Relaxed structures: F-43m GaAs(110) on Pmc21 AlGaN2(100) [wurtzite (11-20)]

4 cells of GaAs(110) on 3 of AlGaN2(100), with [001] along [010]; the film is strained by −3.8% and −4.5% in the plane and +2.5% along its normal. The learned potential PET-MAD placed the film on the substrate, for up to three pairs of terminations. DFT then relaxed up to 6 Å on each side of the interface, with the rest of the substrate held and the rest of the film rigid, and the same atoms of each slab alone.

The strained slab of F-43m GaAs(110) alone (48 As and 48 Ga atoms), relaxed in r2SCAN+rVV10:
96
Lattice="0 5.4351 0 -15.2632 0 0 0 0 38.4" pbc="T T F"
As -11.855 1.749 7.643
As -8.039 1.749 7.643
As -4.223 1.749 7.643
As -0.408 1.748 7.643
Ga -13.763 2.966 8.357
Ga -9.947 2.966 8.357
Ga -6.131 2.966 8.357
Ga -2.315 2.966 8.357
Ga -11.854 0.691 9.874
Ga -8.038 0.691 9.874
Ga -4.222 0.691 9.874
Ga -0.406 0.691 9.874
As -13.762 4.684 10.021
As -9.946 4.684 10.021
As -6.13 4.684 10.021
As -2.314 4.684 10.021
As -11.852 1.935 11.999
As -8.037 1.935 11.999
As -4.221 1.935 11.999
As -0.405 1.935 11.999
Ga -13.761 3.367 12.06
Ga -9.945 3.367 12.06
Ga -6.129 3.367 12.06
Ga -2.313 3.367 12.06
Ga -11.851 0.666 14.08
Ga -8.035 0.666 14.08
Ga -4.22 0.666 14.08
Ga -0.404 0.666 14.08
As -13.759 4.683 14.08
As -9.943 4.683 14.08
As -6.127 4.683 14.08
As -2.312 4.683 14.08
As -11.851 1.965 16.128
As -8.035 1.965 16.128
As -4.22 1.965 16.128
As -0.404 1.965 16.128
Ga -13.759 3.383 16.128
Ga -9.943 3.383 16.128
Ga -6.128 3.383 16.128
Ga -2.312 3.383 16.128
Ga -11.851 0.666 18.176
Ga -8.035 0.666 18.176
Ga -4.22 0.666 18.176
Ga -0.404 0.666 18.176
As -13.759 4.683 18.176
As -9.943 4.683 18.176
As -6.127 4.683 18.176
As -2.312 4.683 18.176
As -11.851 1.965 20.224
As -8.035 1.965 20.224
As -4.22 1.965 20.224
As -0.404 1.965 20.224
Ga -13.759 3.383 20.225
Ga -9.943 3.383 20.225
Ga -6.128 3.383 20.225
Ga -2.312 3.383 20.225
Ga -11.851 0.666 22.273
Ga -8.035 0.666 22.273
Ga -4.22 0.666 22.273
Ga -0.404 0.666 22.273
As -13.759 4.683 22.272
As -9.943 4.683 22.272
As -6.127 4.683 22.272
As -2.312 4.683 22.272
As -11.851 1.965 24.32
As -8.035 1.965 24.32
As -4.22 1.965 24.32
As -0.404 1.965 24.32
Ga -13.759 3.383 24.321
Ga -9.943 3.383 24.321
Ga -6.128 3.383 24.321
Ga -2.312 3.383 24.321
Ga -11.852 0.648 26.34
Ga -8.037 0.648 26.34
Ga -4.221 0.648 26.34
Ga -0.405 0.648 26.34
As -13.761 4.655 26.391
As -9.945 4.655 26.391
As -6.129 4.655 26.391
As -2.313 4.655 26.391
As -11.855 1.965 28.374
As -8.04 1.965 28.374
As -4.224 1.965 28.374
As -0.408 1.965 28.374
Ga -13.762 3.401 28.519
Ga -9.947 3.401 28.519
Ga -6.131 3.401 28.519
Ga -2.315 3.401 28.519
Ga -11.858 0.245 30.038
Ga -8.043 0.245 30.038
Ga -4.227 0.245 30.038
Ga -0.411 0.245 30.038
As -13.767 4.464 30.748
As -9.951 4.464 30.748
As -6.135 4.464 30.748
As -2.319 4.464 30.748

The interface (36 Al, 48 As, 84 Ga and 72 N atoms), relaxed in r2SCAN+rVV10:
240
Lattice="0 5.4351 0 -15.2632 0 0 0 0 56" pbc="T T F"
N -14.648 0.947 7.057
N -9.56 0.947 7.057
N -4.472 0.947 7.057
N -12.105 4.485 7.057
N -7.017 4.485 7.057
N -1.93 4.485 7.057
Ga -12.839 0.736 7.237
Ga -7.752 0.736 7.237
Ga -2.664 0.736 7.237
Ga -10.296 4.695 7.236
Ga -5.208 4.695 7.236
Ga -0.12 4.695 7.236
Al -15.259 1.836 8.564
N -12.06 1.845 8.589
Al -10.171 1.836 8.564
N -6.972 1.845 8.589
Al -5.084 1.836 8.564
N -1.884 1.845 8.589
N -14.607 3.588 8.59
Al -12.718 3.597 8.563
N -9.519 3.588 8.59
Al -7.631 3.597 8.563
N -4.431 3.588 8.59
Al -2.543 3.597 8.563
Ga -12.723 0.906 10.19
Ga -7.635 0.906 10.19
Ga -2.547 0.906 10.19
N -14.685 0.953 10.166
N -9.597 0.953 10.166
N -4.509 0.953 10.166
N -12.142 4.481 10.165
Ga -10.18 4.528 10.19
N -7.054 4.481 10.165
Ga -5.092 4.528 10.19
N -1.966 4.481 10.165
Ga -0.004 4.528 10.19
N -12.069 1.85 11.739
Al -10.177 1.818 11.741
N -6.981 1.85 11.739
Al -5.09 1.818 11.741
N -1.894 1.85 11.739
Al -0.002 1.818 11.741
N -14.614 3.585 11.74
Al -12.722 3.617 11.741
N -9.526 3.585 11.74
Al -7.634 3.617 11.741
N -4.438 3.585 11.74
Al -2.546 3.617 11.741
N -14.683 0.944 13.309
Ga -12.722 0.915 13.309
N -9.595 0.944 13.309
Ga -7.634 0.915 13.309
N -4.507 0.944 13.309
Ga -2.546 0.915 13.309
N -12.139 4.491 13.309
Ga -10.178 4.52 13.309
N -7.051 4.491 13.309
Ga -5.09 4.52 13.309
N -1.963 4.491 13.309
Ga -0.002 4.52 13.309
Al -10.176 1.816 14.88
Al -5.088 1.816 14.88
Al 0 1.816 14.88
N -12.064 1.854 14.88
N -6.976 1.854 14.88
N -1.889 1.854 14.88
N -14.608 3.581 14.88
Al -12.72 3.619 14.88
N -9.52 3.581 14.88
Al -7.632 3.619 14.88
N -4.433 3.581 14.88
Al -2.544 3.619 14.88
N -14.683 0.944 16.45
Ga -12.722 0.915 16.45
N -9.595 0.944 16.45
Ga -7.634 0.915 16.45
N -4.507 0.944 16.45
Ga -2.546 0.915 16.45
N -12.139 4.491 16.45
Ga -10.178 4.52 16.45
N -7.051 4.491 16.45
Ga -5.09 4.52 16.45
N -1.963 4.491 16.45
Ga -0.002 4.52 16.45
Al -10.176 1.816 18.021
Al -5.088 1.816 18.021
Al 0 1.816 18.021
N -12.064 1.854 18.021
N -6.976 1.854 18.021
N -1.889 1.854 18.021
N -14.608 3.581 18.021
Al -12.72 3.619 18.021
N -9.52 3.581 18.021
Al -7.632 3.619 18.021
N -4.433 3.581 18.021
Al -2.544 3.619 18.021
N -14.667 0.938 19.57
Ga -12.72 0.916 19.621
N -9.593 0.947 19.606
Ga -7.635 0.908 19.581
N -4.502 0.942 19.57
Ga -2.535 0.916 19.587
Ga -15.259 4.525 19.577
N -12.124 4.484 19.618
Ga -10.181 4.52 19.604
N -7.051 4.489 19.591
Ga -5.084 4.529 19.578
N -1.961 4.501 19.577
Al -15.244 1.816 21.146
Al -5.084 1.832 21.117
N -1.88 1.86 21.136
N -14.601 3.579 21.093
N -4.433 3.591 21.14
Al -2.533 3.622 21.146
N -12.059 1.83 21.241
Al -10.178 1.826 21.17
N -6.978 1.835 21.151
Al -12.728 3.611 21.207
N -9.514 3.6 21.215
Al -7.62 3.6 21.153
N -14.69 0.883 22.678
Ga -7.56 0.859 22.717
Ga -2.549 0.931 22.71
N -4.513 0.968 22.655
N -7.01 4.446 22.718
N -2.006 4.513 22.705
Ga -0.029 4.49 22.703
Ga -5.049 4.559 22.692
Ga -12.76 0.877 22.841
N -9.518 0.975 22.758
N -12.08 4.47 22.825
Ga -10.156 4.566 22.782
N -14.621 3.428 24.034
Al -0.121 1.822 24.226
Al -10.106 1.956 24.207
N -6.89 1.739 24.295
Al -4.971 1.816 24.266
N -2.019 1.874 24.276
Al -12.868 3.498 24.293
Al -7.437 3.509 24.284
Al -2.519 3.642 24.298
N -4.472 3.687 24.329
N -11.917 1.845 24.425
N -9.331 3.657 24.44
Ga -3.248 1.034 25.849
As -5.659 4.244 25.853
As -9.403 4.988 25.936
Ga -7.145 0.773 25.962
Ga -14.982 0.56 26.212
Ga -11.699 0.911 26.162
As -1.741 4.667 26.341
As -13.09 4.544 26.458
As -7.335 2.045 28.076
Ga -9.243 3.549 28.101
As -3.492 1.901 28.207
As -11.073 2.023 28.22
Ga -5.319 3.374 28.198
As -14.991 1.934 28.277
Ga -1.648 3.383 28.339
Ga -13.069 3.323 28.474
Ga -7.329 0.764 30.23
As -9.195 4.712 30.243
As -5.447 4.722 30.241
Ga -14.994 0.72 30.314
Ga -11.098 0.694 30.288
Ga -3.521 0.698 30.293
As -1.613 4.716 30.34
As -13.048 4.768 30.367
As -14.957 2.006 32.342
As -11.141 2.006 32.342
As -7.325 2.006 32.342
As -3.51 2.006 32.342
Ga -13.049 3.425 32.343
Ga -9.234 3.425 32.343
Ga -5.418 3.425 32.343
Ga -1.602 3.425 32.343
Ga -14.957 0.707 34.391
Ga -11.142 0.707 34.391
Ga -7.326 0.707 34.391
Ga -3.51 0.707 34.391
As -13.049 4.724 34.391
As -9.233 4.724 34.391
As -5.418 4.724 34.391
As -1.602 4.724 34.391
As -14.957 2.006 36.439
As -11.141 2.006 36.439
As -7.325 2.006 36.439
As -3.51 2.006 36.439
Ga -13.049 3.425 36.439
Ga -9.234 3.425 36.439
Ga -5.418 3.425 36.439
Ga -1.602 3.425 36.439
Ga -14.957 0.707 38.487
Ga -11.142 0.707 38.487
Ga -7.326 0.707 38.487
Ga -3.51 0.707 38.487
As -13.049 4.724 38.487
As -9.233 4.724 38.487
As -5.418 4.724 38.487
As -1.602 4.724 38.487
As -14.957 2.006 40.535
As -11.141 2.006 40.535
As -7.325 2.006 40.535
As -3.51 2.006 40.535
Ga -13.049 3.425 40.535
Ga -9.234 3.425 40.535
Ga -5.418 3.425 40.535
Ga -1.602 3.425 40.535
Ga -14.957 0.707 42.583
Ga -11.142 0.707 42.583
Ga -7.326 0.707 42.583
Ga -3.51 0.707 42.583
As -13.049 4.724 42.583
As -9.233 4.724 42.583
As -5.418 4.724 42.583
As -1.602 4.724 42.583
Ga -13.051 3.407 44.602
Ga -9.235 3.407 44.602
Ga -5.419 3.407 44.602
Ga -1.603 3.407 44.602
As -14.959 1.978 44.654
As -11.143 1.978 44.654
As -7.327 1.978 44.654
As -3.511 1.978 44.654
As -13.053 4.724 46.637
As -9.238 4.724 46.637
As -5.422 4.724 46.637
As -1.606 4.724 46.637
Ga -14.961 0.725 46.782
Ga -11.145 0.725 46.782
Ga -7.329 0.725 46.782
Ga -3.513 0.725 46.782
Ga -13.057 3.003 48.3
Ga -9.241 3.003 48.3
Ga -5.425 3.003 48.3
Ga -1.609 3.003 48.3
As -14.965 1.788 49.011
As -11.149 1.788 49.011
As -7.333 1.788 49.011
As -3.518 1.788 49.011
